Relaxed point defects in ZnBeSi2N4 (I-4)

Each is one defect in a periodic cell, named by the atoms that it adds and removes. Nearby atoms may have rearranged, and its site needn't be the most stable one. Unless it was free, the lattice is the bulk crystal's, which may come from another functional.

One interstitial S atom (Be12N48SSi24Zn12), loosely relaxed in r2SCAN:
97
Lattice="-6.3597 -6.3597 -4.1283 6.3597 -6.3597 -4.1283 4.2398 -4.2398 8.2566" pbc="T T T"
N 1.217 -11.571 -7.169
Be -0.021 -10.628 -6.218
N -3.216 -9.424 -5.277
N 1.221 -13.53 -5.185
N 0.934 -9.468 -5.236
Zn 2.069 -10.65 -4.151
Si -4.131 -8.474 -4.188
Si 4.169 -8.485 -4.154
Si -0.018 -8.499 -4.142
N 4.954 -7.209 -3.305
N 3.193 -9.498 -3.053
N -3.262 -7.47 -3.051
N 3.329 -13.689 -3.045
N 0.88 -11.764 -3.048
N -0.946 -9.474 -3.036
N 0.894 -7.499 -3.045
N -0.924 -5.213 -3.043
N 3.208 -5.143 -3.044
Be 2.049 -12.756 -2.084
Si 4.106 -10.696 -2.072
Si -0.023 -10.621 -2.079
Be -2.093 -8.482 -2.068
Be 2.062 -8.487 -2.087
Si -4.113 -6.263 -2.097
Si -0.005 -6.345 -2.072
Si 4.138 -6.296 -2.11
Be -2.076 -4.215 -2.065
Be 2.08 -4.215 -2.086
S 5.398 -8.654 -1.927
N 5.369 -5.475 -1.156
N 3.085 -15.744 -1.144
N -1.149 -11.551 -1.107
N 2.964 -11.627 -1.132
N 1.103 -9.685 -1.113
N -1.138 -7.288 -1.115
N 3.008 -7.258 -1.141
N -3.013 -5.359 -1.121
N 1.093 -5.392 -1.085
N -1.139 -3.03 -1.086
N 5.099 -10.054 -0.805
Si 6.361 -6.386 -0.054
Zn 4.208 -12.726 -0.027
Si -2.097 -10.619 0.018
Si 2.069 -10.63 -0.016
Zn -0.01 -8.483 -0.008
Si -2.098 -6.348 -0.015
Si 2.077 -6.347 -0.015
Zn 4.255 -4.271 -0.028
Si 6.357 -10.735 0.074
Zn -4.186 -8.528 0.07
Zn 4.113 -8.424 0.068
Zn -0.009 -4.17 0.074
N 1.437 -3.163 1.047
N 3.042 -13.889 1.067
N 1.166 -11.606 1.097
N 2.983 -9.651 1.103
N 7.27 -9.66 1.083
N -1.184 -9.627 1.112
N 5.441 -7.374 1.057
N 1.169 -7.333 1.099
N -1.205 -5.378 1.11
N 3.089 -5.44 1.086
N 5.411 -11.686 1.154
Si 2.134 -12.74 2.019
Be 4.223 -10.636 2.046
Si 6.335 -8.515 2.032
Be 4.252 -6.392 2.043
Si 6.328 -12.8 2.076
Be 0.004 -10.61 2.059
Be 8.474 -10.631 2.07
Si -2.118 -8.468 2.053
Si 2.091 -8.488 2.051
Be -0.01 -6.356 2.056
Si 2.217 -4.311 2.073
Be 0.866 -2.039 2.09
N 3.257 -11.814 2.997
N 7.434 -11.832 2.981
N 0.965 -9.41 3.015
N 5.192 -9.423 2.993
N 3.253 -7.566 3.001
N 7.463 -7.579 2.983
N -0.978 -7.543 3.014
N 1.003 -5.168 3.014
N 3.293 -3.331 3.042
Zn -2.078 -10.556 4.069
Zn 2.159 -10.58 4.075
Zn 6.339 -10.614 4.1
Si 0.003 -8.47 4.108
Si 4.235 -8.484 4.108
Si 8.446 -8.484 4.097
Zn 2.139 -6.376 4.133
Zn 6.352 -6.388 4.111
N 0.941 -7.518 5.218
N 5.142 -7.494 5.22
N 3.316 -5.226 5.244
Si 4.24 -6.363 6.207
N 5.407 -5.45 7.157

One interstitial S atom (Be12N48SSi24Zn12, charge +2), loosely relaxed in r2SCAN:
97
Lattice="-6.3597 -6.3597 -4.1283 6.3597 -6.3597 -4.1283 4.2398 -4.2398 8.2566" pbc="T T T"
N 1.189 -11.593 -7.174
Be -0.012 -10.597 -6.213
N 0.957 -9.451 -5.241
N -3.258 -9.428 -5.222
N 1.075 -13.423 -5.136
Zn 2.115 -10.602 -4.13
Si -4.206 -8.492 -4.144
Si -0.011 -8.51 -4.138
Si 4.209 -8.461 -4.137
Zn -2.122 -6.383 -4.133
Si 0.001 -12.637 -4.041
N 4.964 -7.198 -3.155
N 3.28 -13.714 -3.063
N 0.923 -11.688 -2.972
N -0.945 -9.473 -3.023
N 3.323 -9.464 -3.004
N -3.348 -7.525 -2.997
N 0.931 -7.544 -3.047
N -0.92 -5.25 -3.031
N 3.185 -5.115 -3.039
S 6.215 -9.172 -2.415
Be 2.083 -12.743 -2.068
Si 4.145 -10.731 -2.125
Be -2.121 -8.509 -2.062
Be 2.1 -8.503 -2.067
Be 6.215 -7.239 -2.078
Si 0.003 -6.417 -2.095
Si -4.164 -6.281 -2.062
Si 4.057 -6.232 -2.075
Be -2.112 -4.238 -2.082
Be 2.063 -4.216 -2.083
Si -0.017 -10.577 -2.024
N 3.053 -15.738 -1.134
N 3.058 -11.578 -1.1
N -1.149 -11.536 -1.089
N 5.37 -9.869 -1.096
N 1.135 -9.665 -1.082
N -1.148 -7.327 -1.124
N 3.08 -7.307 -1.116
N 1.152 -5.497 -1.135
N 5.358 -5.479 -1.131
N -3.037 -5.386 -1.11
N -1.162 -3.036 -1.114
Zn -0.109 -4.404 -0.196
Zn 4.222 -12.755 -0.004
Si 2.103 -10.616 0.002
Zn -0.014 -8.492 0.015
Zn 4.234 -8.469 -0.008
Si -2.127 -6.405 -0.029
Si 2.105 -6.405 0.006
Zn 4.234 -4.251 0.018
Si 6.426 -10.717 0.069
N 1.317 -3.388 1.033
N 3.029 -13.882 1.099
N 1.182 -11.592 1.113
N 5.416 -11.625 1.105
N -1.2 -9.634 1.122
N 3.066 -9.64 1.078
N 7.284 -9.635 1.083
N 1.187 -7.365 1.113
N 5.446 -7.359 1.08
N -1.202 -5.451 1.09
N 3.105 -5.475 1.099
Si -2.149 -8.473 2.039
Si 6.341 -12.767 2.066
Si 2.118 -12.732 2.061
Be 0.016 -10.599 2.057
Be 4.237 -10.619 2.063
Be 8.468 -10.608 2.06
Si 2.129 -8.505 2.059
Si 6.354 -8.499 2.055
Be -0.004 -6.415 2.064
Be 4.263 -6.412 2.074
Si 2.232 -4.41 2.129
N 3.254 -11.813 3.022
N 7.461 -11.814 3.003
N 0.984 -9.43 3.016
N 5.214 -9.424 3.004
N -0.997 -7.568 3.009
N 3.269 -7.583 3.02
N 7.473 -7.543 2.998
N 1.009 -5.24 3.046
N 3.258 -3.349 3.036
Zn -2.112 -10.52 3.994
Zn 6.337 -10.616 4.107
Si -0.003 -8.488 4.097
Si 4.244 -8.506 4.123
Si 8.434 -8.458 4.111
Zn 6.346 -6.37 4.132
Zn 2.083 -2.131 4.078
Zn 2.156 -6.426 4.167
Si 4.244 -4.258 4.155
N 0.914 -7.531 5.221
N 5.142 -7.504 5.234
N 3.304 -5.225 5.249
Si 4.223 -6.374 6.19
N 5.355 -5.476 7.194

One interstitial S atom (Be12N48SSi24Zn12, charge +4), loosely relaxed in r2SCAN:
97
Lattice="-6.3597 -6.3597 -4.1283 6.3597 -6.3597 -4.1283 4.2398 -4.2398 8.2566" pbc="T T T"
N 1.12 -11.7 -7.142
Be -0.041 -10.468 -6.185
N 0.931 -13.64 -5.293
N -3.253 -9.454 -5.227
N 0.954 -9.437 -5.228
Si -4.17 -8.491 -4.177
Zn 2.115 -10.597 -4.13
Si -0.017 -8.497 -4.121
Si 4.219 -8.399 -4.146
Zn -2.096 -6.384 -4.141
N 4.992 -7.139 -3.168
N 3.288 -13.708 -3.057
N 0.921 -11.761 -3.041
N -0.935 -9.497 -3.026
N 3.355 -9.428 -3.017
N -3.311 -7.575 -3.01
N 0.921 -7.53 -3.027
N -0.941 -5.247 -3.008
N 3.164 -5.115 -3.04
S 6.4 -8.937 -2.264
Be 6.239 -6.372 -2.271
Be 2.091 -12.759 -2.082
Si 4.161 -10.685 -2.15
Si -0.013 -10.624 -2.051
Be 2.076 -8.502 -2.065
Si -4.131 -6.381 -2.091
Si -0.01 -6.402 -2.071
Si 3.996 -6.265 -2.096
Be -2.139 -4.267 -2.073
Be 2.056 -4.217 -2.089
Be -2.08 -8.546 -2.048
N 3.033 -15.726 -1.163
N -1.144 -11.569 -1.102
N 3.102 -11.538 -1.113
N 5.53 -9.757 -1.149
N 1.134 -9.7 -1.115
N -1.145 -7.333 -1.11
N 3.045 -7.312 -1.113
N -3.098 -5.456 -1.095
N 1.129 -5.459 -1.087
N 5.357 -5.494 -1.145
N -1.146 -3.026 -1.063
Zn -0.08 -4.342 -0.105
Zn 4.224 -12.748 -0.017
Si 2.105 -10.62 -0.008
Zn -0.007 -8.521 0.001
Zn 4.191 -8.47 -0.004
Si -2.113 -6.411 -0.015
Si 2.081 -6.41 0.022
Zn 4.234 -4.254 0.025
Si 6.452 -10.732 0.084
Si 6.301 -6.372 0.082
N 3.032 -13.881 1.095
N 1.187 -11.603 1.098
N 5.412 -11.623 1.093
N -1.194 -9.651 1.127
N 3.053 -9.645 1.078
N 7.286 -9.636 1.088
N 1.171 -7.382 1.122
N 5.412 -7.404 1.089
N 3.1 -5.482 1.095
N -1.189 -5.421 1.099
N 1.313 -3.303 1.19
Be 0.037 -10.612 2.037
Si -2.141 -8.48 2.036
Si 6.333 -12.764 2.066
Si 2.117 -12.731 2.055
Be 4.227 -10.62 2.06
Be 8.458 -10.614 2.053
Si 2.11 -8.52 2.073
Si 6.345 -8.519 2.075
Be 0.005 -6.442 2.08
Be 4.247 -6.437 2.093
Si 2.271 -4.459 2.179
N 3.253 -11.819 3.021
N 7.457 -11.802 2.988
N 0.964 -9.458 3.037
N 5.198 -9.439 3.007
N -1.005 -7.589 3.027
N 3.251 -7.598 3.03
N 7.472 -7.546 2.994
N 1.019 -5.263 3.062
N 3.281 -3.369 3.053
Zn -2.136 -10.581 3.791
Zn 6.315 -10.62 4.103
Si -0.035 -8.529 4.114
Si 4.231 -8.521 4.128
Si 8.427 -8.463 4.11
Zn 6.344 -6.388 4.135
Zn 2.15 -2.181 4.146
Zn 2.138 -6.472 4.201
Si 4.27 -4.291 4.163
N 5.141 -7.528 5.229
N 0.876 -7.581 5.251
N 3.307 -5.251 5.253
Si 4.229 -6.408 6.178
N 5.387 -5.515 7.164

One interstitial S atom (Be12N48SSi24Zn12, charge +6), loosely relaxed in r2SCAN:
97
Lattice="-6.3597 -6.3597 -4.1283 6.3597 -6.3597 -4.1283 4.2398 -4.2398 8.2566" pbc="T T T"
N 1.162 -11.707 -7.146
Be 0.031 -12.542 -6.343
Be -0.043 -10.354 -6.175
N 0.974 -9.41 -5.232
Zn 2.08 -10.627 -4.152
Si 4.194 -8.579 -4.233
Si -4.209 -8.467 -4.217
Si -0.017 -8.489 -4.119
Zn 2.081 -6.408 -4.139
N -3.285 -7.593 -3.057
N 3.29 -13.709 -3.036
N 0.932 -11.791 -3.037
N -0.923 -9.508 -3.037
N 3.324 -9.462 -3.046
N 5.329 -7.597 -2.954
N 0.921 -7.536 -3.021
N -0.952 -5.258 -3.028
N 3.317 -5.282 -3.046
Si 4.154 -10.687 -2.16
Si -4.013 -6.361 -2.18
Be 2.11 -12.772 -2.055
Si -0.012 -10.628 -2.05
S 6.348 -8.588 -2.069
Be -2.07 -8.549 -2.063
Be 2.05 -8.52 -2.067
Si -0.019 -6.403 -2.081
Be -2.108 -4.269 -2.119
Be 2.063 -4.266 -2.077
Si 4.05 -6.342 -1.968
N 5.475 -9.59 -1.177
N 7.177 -7.412 -1.206
N 3.066 -15.778 -1.129
N 3.113 -11.528 -1.105
N 1.136 -9.708 -1.12
N 3.048 -7.352 -1.071
N -1.152 -7.334 -1.115
N -3.103 -5.472 -1.089
N 1.132 -5.465 -1.111
N 5.376 -5.521 -1.122
N -1.131 -3.09 -1.135
N 3.075 -3.115 -1.111
Zn -0.064 -4.347 -0.096
Zn 4.225 -12.733 -0.011
Si 2.1 -10.624 -0.003
Zn -0.006 -8.523 -0.011
Si -2.105 -6.419 -0.005
Si 2.047 -6.399 0.027
Zn 4.211 -4.223 0.037
Si 6.433 -10.672 0.07
Zn 4.155 -8.485 0.087
Si 6.258 -6.384 0.158
N 3.03 -13.88 1.104
N 1.178 -11.61 1.086
N 5.421 -11.591 1.086
N 3.032 -9.663 1.106
N -1.209 -9.646 1.099
N 7.288 -9.621 1.098
N 1.154 -7.377 1.124
N 5.384 -7.407 1.146
N -1.191 -5.412 1.1
N 3.011 -5.395 1.081
N 1.049 -3.04 1.161
Be 0.026 -10.614 1.996
Be 8.484 -10.637 2.05
Si -2.126 -8.491 2.038
Si 2.097 -12.728 2.052
Si 6.349 -12.738 2.053
Be 4.218 -10.628 2.069
Si 2.094 -8.517 2.072
Si 6.347 -8.531 2.114
Be -0.019 -6.423 2.069
Be 4.208 -6.404 2.13
Si 2.163 -4.359 2.151
N 3.248 -11.833 3.014
N 7.509 -11.804 3.016
N 0.948 -9.457 3.028
N 5.203 -9.464 3.023
N -1.015 -7.582 3.032
N 3.238 -7.592 3.025
N 7.493 -7.58 3.027
N 0.954 -5.205 3.03
N 5.201 -5.206 3.012
N 3.246 -3.34 3.013
Zn -2.054 -10.589 3.771
Zn 2.155 -10.616 4.071
Si -0.013 -8.494 4.091
Si 4.225 -8.532 4.115
Si 8.466 -8.498 4.122
Zn 2.11 -6.436 4.147
Zn 6.345 -6.391 4.121
Si 4.247 -4.283 4.131
Zn 2.19 -2.198 4.195
N 0.883 -7.56 5.239
N 5.167 -7.56 5.205
N 3.296 -5.258 5.218
Si 4.238 -6.424 6.121
N 5.393 -5.505 7.085

One interstitial S atom (Be12N48SSi24Zn12, charge -1, atomic moments summing to 0.5 μB), loosely relaxed in r2SCAN:
97
Lattice="-6.3597 -6.3597 -4.1283 6.3597 -6.3597 -4.1283 4.2398 -4.2398 8.2566" pbc="T T T"
N 1.214 -11.61 -7.151
Be 0.036 -10.608 -6.176
N 0.972 -13.682 -5.244
N -0.916 -11.753 -5.241
N 1.005 -9.398 -5.204
Zn 2.087 -10.676 -4.162
Si 4.318 -8.486 -4.18
Si 0.022 -8.464 -4.098
Zn -2.111 -6.385 -4.136
N 3.69 -9.773 -3.333
N 0.787 -7.235 -3.161
N 3.316 -13.737 -3.027
N 0.901 -11.834 -3.016
N -0.892 -9.475 -2.996
N -3.307 -7.536 -3.039
N 5.177 -7.491 -3.025
N -1.003 -5.151 -3.029
N 3.319 -5.185 -3.044
Be 2.121 -12.778 -2.065
Si -0.073 -10.72 -2.054
Si 4.301 -10.726 -2.065
S 2.164 -9.377 -2.057
Be -2.108 -8.496 -2.067
Be 6.341 -8.499 -2.066
Be 2.027 -7.557 -2.091
Si -4.228 -6.403 -2.066
Si -0.082 -6.274 -2.059
Si 4.293 -6.289 -2.089
Be -2.125 -4.214 -2.072
Be 2.114 -4.237 -2.069
N -1.074 -3.025 -1.185
N 3.102 -15.782 -1.103
N 3.131 -11.673 -1.077
N 5.365 -9.716 -1.096
N -1.153 -7.298 -1.123
N -3.094 -5.49 -1.114
N 1.101 -5.382 -1.102
N 3.099 -3.108 -1.071
N 3.209 -7.028 -1.015
N 0.82 -9.992 -0.792
Zn 4.15 -8.508 -0.079
Si 2.127 -14.835 -0.017
Zn 4.284 -12.791 0.035
Si 2.125 -10.728 0.045
Si 6.35 -10.615 0.016
Zn 8.471 -8.491 0.005
Zn -0.006 -8.441 0.005
Si -2.112 -6.397 0.006
Si 6.346 -6.402 -0.015
Si 2.083 -6.303 0.027
Zn 4.255 -4.272 0.036
Zn -0.056 -4.225 0.02
Si 2.116 -2.155 0.001
N 3.071 -13.905 1.119
N 5.438 -11.6 1.123
N -1.204 -9.65 1.107
N 3.035 -9.673 1.095
N 7.28 -9.631 1.105
N 1.211 -7.355 1.114
N 5.388 -7.381 1.057
N -1.107 -5.519 1.129
N 3.009 -5.351 1.14
N 1.169 -3.104 1.116
N 1.21 -11.689 1.167
Si 2.119 -8.521 2.047
Si 6.331 -8.482 2.039
Si 2.133 -12.797 2.104
Si 6.375 -12.732 2.079
Be 0.019 -10.641 2.057
Be 4.234 -10.628 2.068
Be 8.491 -10.61 2.051
Si -2.111 -8.514 2.06
Be 0.026 -6.424 2.073
Be 4.176 -6.401 2.052
Si 2.1 -4.228 2.092
N 3.253 -11.837 3.032
N 7.534 -11.803 3.003
N 0.984 -9.441 3.016
N 5.2 -9.402 2.999
N -0.962 -7.607 3.032
N 3.237 -7.579 3.007
N 7.493 -7.575 3.003
N 5.113 -5.275 2.999
N 3.26 -3.305 3.03
N 0.98 -5.175 3.052
Zn 6.417 -10.565 4.049
Zn -2.095 -10.614 4.111
Si 0.018 -8.517 4.131
Si 4.225 -8.483 4.114
Zn 2.122 -6.379 4.128
Zn 6.368 -6.37 4.106
Si 4.234 -4.259 4.114
N 0.92 -7.513 5.233
N 5.19 -7.517 5.194
N 3.315 -5.226 5.218
Si 4.281 -6.362 6.143
N 5.403 -5.453 7.14

One interstitial S atom (Be12N48SSi24Zn12, charge +1, atomic moments summing to 0.7 μB), loosely relaxed in r2SCAN:
97
Lattice="-6.3597 -6.3597 -4.1283 6.3597 -6.3597 -4.1283 4.2398 -4.2398 8.2566" pbc="T T T"
N 1.21 -11.577 -7.166
Be -0.017 -10.619 -6.222
N -3.213 -9.425 -5.283
N 1.231 -13.52 -5.162
N 0.941 -9.448 -5.248
Zn 2.063 -10.641 -4.161
Si -4.127 -8.478 -4.192
Si 4.127 -8.517 -4.195
Si -0.017 -8.493 -4.143
N 4.917 -7.283 -3.226
N 3.331 -13.698 -3.026
N 0.887 -11.752 -3.042
N -0.945 -9.471 -3.038
N 3.21 -9.492 -3.036
N -3.272 -7.473 -3.043
N 0.901 -7.504 -3.04
N -0.923 -5.216 -3.036
N 3.214 -5.152 -3.047
Be 2.048 -12.76 -2.079
Si 4.076 -10.734 -2.09
Si -0.023 -10.614 -2.074
S 5.487 -8.66 -2.087
Be -2.091 -8.485 -2.068
Be 2.054 -8.489 -2.079
Si -0.003 -6.352 -2.068
Si -4.109 -6.255 -2.091
Si 4.11 -6.265 -2.072
Be -2.079 -4.22 -2.072
Be 2.079 -4.214 -2.083
N 5.373 -5.476 -1.155
N 3.08 -15.775 -1.119
N -1.146 -11.55 -1.107
N 2.962 -11.626 -1.12
N 1.104 -9.68 -1.108
N -1.14 -7.292 -1.113
N 3.037 -7.278 -1.126
N -3.012 -5.356 -1.112
N 1.109 -5.41 -1.085
N -1.147 -3.036 -1.092
N 5.085 -9.95 -0.894
Zn 4.201 -12.739 -0.032
Si 6.346 -10.692 0.041
Si 2.062 -10.624 -0.007
Zn -0.015 -8.483 0.001
Si -2.103 -6.361 -0.013
Si 2.082 -6.358 0
Si 6.37 -6.373 -0.039
Zn 4.253 -4.264 -0.02
Zn -4.168 -8.531 0.086
Zn 4.123 -8.436 0.073
Zn -0.004 -4.187 0.06
N 5.445 -7.372 1.046
N 1.455 -3.18 1.041
N 3.039 -13.889 1.069
N 1.162 -11.602 1.102
N 5.393 -11.643 1.107
N -1.185 -9.634 1.119
N 2.986 -9.646 1.104
N 7.262 -9.647 1.07
N 1.169 -7.337 1.107
N 3.099 -5.451 1.091
N -1.211 -5.385 1.109
Si 6.312 -12.772 2.042
Si 2.136 -12.733 2.02
Be 4.212 -10.62 2.05
Si 6.333 -8.508 2.034
Be 4.253 -6.394 2.049
Be 0.003 -10.608 2.066
Be 8.465 -10.631 2.054
Si -2.118 -8.485 2.066
Si 2.092 -8.487 2.062
Be -0.016 -6.364 2.059
Si 2.226 -4.321 2.071
Be 0.982 -2.035 2.118
N 3.258 -11.808 2.998
N 7.424 -11.819 2.97
N 0.966 -9.416 3.021
N 5.192 -9.417 2.994
N 3.251 -7.561 3.01
N 7.464 -7.579 2.986
N -0.982 -7.55 3.016
N 0.984 -5.153 3.005
N 3.295 -3.335 3.044
Zn -2.088 -10.58 4.094
Zn 2.158 -10.583 4.083
Zn 6.323 -10.609 4.1
Si 0.001 -8.473 4.108
Si 4.233 -8.482 4.113
Si 8.445 -8.481 4.1
Zn 2.126 -6.37 4.127
Zn 6.35 -6.385 4.116
Si 4.263 -4.265 4.15
N 0.929 -7.51 5.214
N 5.146 -7.496 5.226
N 3.309 -5.229 5.241
Si 4.234 -6.366 6.202
N 5.393 -5.458 7.169

One interstitial S atom (Be12N48SSi24Zn12, charge +3, atomic moments summing to 0.7 μB), loosely relaxed in r2SCAN:
97
Lattice="-6.3597 -6.3597 -4.1283 6.3597 -6.3597 -4.1283 4.2398 -4.2398 8.2566" pbc="T T T"
N 1.127 -11.673 -7.15
Be -0.027 -10.504 -6.199
N 1.036 -13.459 -5.193
N -3.254 -9.446 -5.225
N 0.957 -9.448 -5.227
Si -4.188 -8.499 -4.154
Zn 2.124 -10.601 -4.121
Si -0.015 -8.505 -4.125
Si 4.228 -8.422 -4.136
Zn -2.108 -6.388 -4.138
Si -0.011 -12.689 -4.033
N 5.013 -7.158 -3.162
N 3.276 -13.711 -3.071
N 0.922 -11.716 -2.993
N -0.94 -9.488 -3.023
N 3.355 -9.444 -3.006
N -3.325 -7.551 -3.001
N 0.928 -7.54 -3.034
N -0.929 -5.252 -3.021
N 3.172 -5.125 -3.038
S 6.302 -9.063 -2.305
Be 6.278 -6.463 -2.214
Be 2.085 -12.751 -2.072
Si 4.153 -10.72 -2.129
Be -2.103 -8.532 -2.053
Be 2.091 -8.506 -2.062
Si -0.004 -6.411 -2.082
Si -4.122 -6.332 -2.058
Si 4.023 -6.267 -2.09
Be -2.116 -4.252 -2.071
Be 2.058 -4.22 -2.084
Si -0.016 -10.6 -2.031
N 3.032 -15.729 -1.162
N -1.151 -11.552 -1.093
N 3.068 -11.569 -1.108
N 5.41 -9.855 -1.112
N 1.134 -9.68 -1.094
N -1.147 -7.334 -1.118
N 3.062 -7.316 -1.114
N 1.136 -5.481 -1.104
N 5.361 -5.493 -1.144
N -3.043 -5.405 -1.103
N -1.148 -3.032 -1.085
Zn -0.089 -4.364 -0.126
Zn 4.22 -12.753 -0.01
Si 2.102 -10.621 -0.002
Zn -0.014 -8.509 0.013
Zn 4.22 -8.475 -0.007
Si -2.114 -6.409 -0.021
Si 2.092 -6.415 0.017
Zn 4.234 -4.255 0.022
Si 6.432 -10.734 0.073
N 3.027 -13.884 1.097
N 1.183 -11.602 1.103
N 5.416 -11.635 1.105
N -1.204 -9.644 1.124
N 3.06 -9.647 1.078
N 7.279 -9.64 1.078
N 1.177 -7.379 1.121
N 5.432 -7.381 1.085
N 3.104 -5.484 1.096
N -1.192 -5.445 1.099
N 1.313 -3.36 1.085
Be 0.026 -10.615 2.044
Be 8.457 -10.614 2.046
Si -2.156 -8.473 2.028
Si 6.34 -12.773 2.071
Si 2.113 -12.733 2.059
Be 4.232 -10.626 2.061
Si 2.118 -8.52 2.068
Si 6.349 -8.514 2.061
Be -0.001 -6.433 2.075
Be 4.254 -6.428 2.083
Si 2.244 -4.434 2.148
N 3.254 -11.821 3.021
N 7.464 -11.811 2.997
N 0.967 -9.452 3.029
N 5.207 -9.438 3.002
N -1.009 -7.587 3.02
N 3.258 -7.597 3.026
N 7.469 -7.551 2.998
N 3.261 -3.36 3.042
N 1.015 -5.261 3.054
Zn -2.128 -10.566 3.82
Zn 6.324 -10.625 4.102
Si -0.034 -8.523 4.107
Si 4.238 -8.522 4.123
Si 8.427 -8.467 4.111
Zn 6.343 -6.382 4.131
Zn 2.088 -2.145 4.086
Zn 2.139 -6.461 4.186
Si 4.248 -4.275 4.157
N 0.883 -7.572 5.238
N 5.143 -7.524 5.227
N 3.303 -5.246 5.249
Si 4.229 -6.4 6.179
N 5.384 -5.505 7.164

One interstitial S atom (Be12N48SSi24Zn12, charge +5, atomic moments summing to 0.8 μB), loosely relaxed in r2SCAN:
97
Lattice="-6.3597 -6.3597 -4.1283 6.3597 -6.3597 -4.1283 4.2398 -4.2398 8.2566" pbc="T T T"
N 1.134 -11.712 -7.137
Be -0.075 -12.633 -6.416
Be -0.038 -10.421 -6.182
N 0.96 -9.431 -5.229
Si -4.18 -8.493 -4.189
Si 4.195 -8.462 -4.202
Zn 2.106 -10.607 -4.138
Si -0.017 -8.495 -4.119
N 5.032 -7.195 -3.184
N 0.927 -11.784 -3.055
N 3.215 -5.175 -3.05
N 3.298 -13.705 -3.041
N -0.928 -9.505 -3.032
N 3.357 -9.429 -3.029
N -3.292 -7.588 -3.032
N 0.921 -7.533 -3.025
N -0.947 -5.251 -3.011
Si 4.174 -10.672 -2.151
Be 2.103 -12.762 -2.074
Si -0.011 -10.634 -2.057
S 6.42 -8.756 -2.121
Be -2.068 -8.549 -2.05
Be 2.064 -8.509 -2.067
Si -4.089 -6.397 -2.127
Si -0.01 -6.4 -2.072
Be -2.13 -4.275 -2.089
Be 2.055 -4.239 -2.084
Si 3.997 -6.291 -2.044
N 3.046 -15.743 -1.153
N 7.226 -7.395 -1.218
N 3.114 -11.526 -1.114
N 1.136 -9.71 -1.124
N 5.522 -9.68 -1.131
N -1.143 -7.334 -1.108
N 3.045 -7.33 -1.094
N -3.113 -5.48 -1.087
N 1.133 -5.461 -1.096
N 5.362 -5.52 -1.141
N 3.098 -3.111 -1.105
N -1.138 -3.048 -1.083
Zn -0.062 -4.333 -0.093
Zn 4.223 -12.74 -0.019
Si 2.105 -10.622 -0.008
Zn -0.001 -8.527 -0.007
Zn 4.167 -8.481 0.039
Si -2.102 -6.413 -0.007
Si 2.063 -6.406 0.028
Zn 4.227 -4.247 0.033
Si 6.444 -10.712 0.087
Si 6.271 -6.389 0.109
N 3.034 -13.882 1.099
N 1.186 -11.61 1.091
N 5.408 -11.611 1.09
N -1.194 -9.652 1.118
N 3.04 -9.653 1.092
N 7.286 -9.631 1.1
N 1.162 -7.382 1.125
N 5.396 -7.41 1.114
N -1.185 -5.41 1.1
N 3.061 -5.445 1.091
N 1.222 -3.2 1.199
Be 0.043 -10.616 2.021
Be 8.462 -10.624 2.049
Si -2.124 -8.482 2.039
Si 6.329 -12.757 2.053
Si 2.11 -12.732 2.055
Be 4.218 -10.623 2.066
Si 2.102 -8.519 2.077
Si 6.344 -8.522 2.096
Be -0.001 -6.431 2.079
Be 4.225 -6.422 2.112
Si 2.225 -4.41 2.168
N 3.25 -11.827 3.02
N 7.462 -11.8 2.981
N 0.958 -9.462 3.037
N 5.194 -9.447 3.013
N -1.004 -7.588 3.035
N 3.243 -7.594 3.032
N 7.483 -7.556 3.005
N 5.213 -5.214 3.019
N 3.274 -3.359 3.042
N 0.996 -5.237 3.056
Zn -2.088 -10.582 3.752
Zn 2.151 -10.623 4.103
Zn 6.306 -10.633 4.1
Si -0.023 -8.519 4.108
Si 4.225 -8.525 4.125
Si 8.444 -8.471 4.112
Zn 6.344 -6.391 4.132
Zn 2.126 -6.455 4.186
Si 4.267 -4.292 4.151
Zn 2.194 -2.207 4.199
N 5.153 -7.544 5.221
N 3.307 -5.254 5.243
N 0.878 -7.578 5.25
Si 4.235 -6.419 6.157
N 5.398 -5.521 7.134
